Relaxed structures from a DFT study of gaseous WCpH; name: (cyclopentadienyl)hydridotungsten

They can include metastable forms and fragments. An ion may have rearranged or come apart. Learned potentials proposed many of the starting structures.

The neutral form of WCpH (5 C, 6 H and 1 W atoms, triplet), relaxed in ωB97X-D3(BJ):
12
pbc="F F F"
W -1.082 0.908 -0.082
C -0.275 -1.034 -0.711
C -0.388 -0.934 0.735
C 0.535 0.107 1.161
C 1.202 0.593 -0.005
C 0.714 -0.094 -1.132
H -0.782 -1.744 -1.345
H -0.949 -1.592 1.379
H 0.743 0.401 2.177
H 1.914 1.405 -0.029
H 0.986 0.113 -2.157
H -2.617 1.871 0.009

The cation of WCpH (5 C, 6 H and 1 W atoms, charge +1, quartet), relaxed in ωB97X-D3(BJ):
12
pbc="F F F"
W -1.145 0.919 0.022
C 0.424 -0.208 -1.21
C -0.331 -1.159 -0.469
C -0.105 -0.916 0.914
C 0.789 0.183 1.027
C 1.115 0.621 -0.285
H 0.451 -0.119 -2.287
H -0.977 -1.92 -0.884
H -0.553 -1.459 1.736
H 1.139 0.625 1.95
H 1.757 1.455 -0.535
H -2.565 1.977 0.02

The anion of WCpH (5 C, 6 H and 1 W atoms, charge -1, doublet), relaxed in ωB97X-D3(BJ):
12
pbc="F F F"
W -1.082 0.942 -0.045
C -0.227 -1.118 -0.68
C -0.348 -1 0.736
C 0.497 0.104 1.161
C 1.111 0.65 -0.04
C 0.652 -0.124 -1.15
H -0.773 -1.811 -1.304
H -0.901 -1.671 1.377
H 0.759 0.351 2.18
H 1.853 1.433 -0.085
H 0.883 0.065 -2.189
H -2.424 2.18 0.039
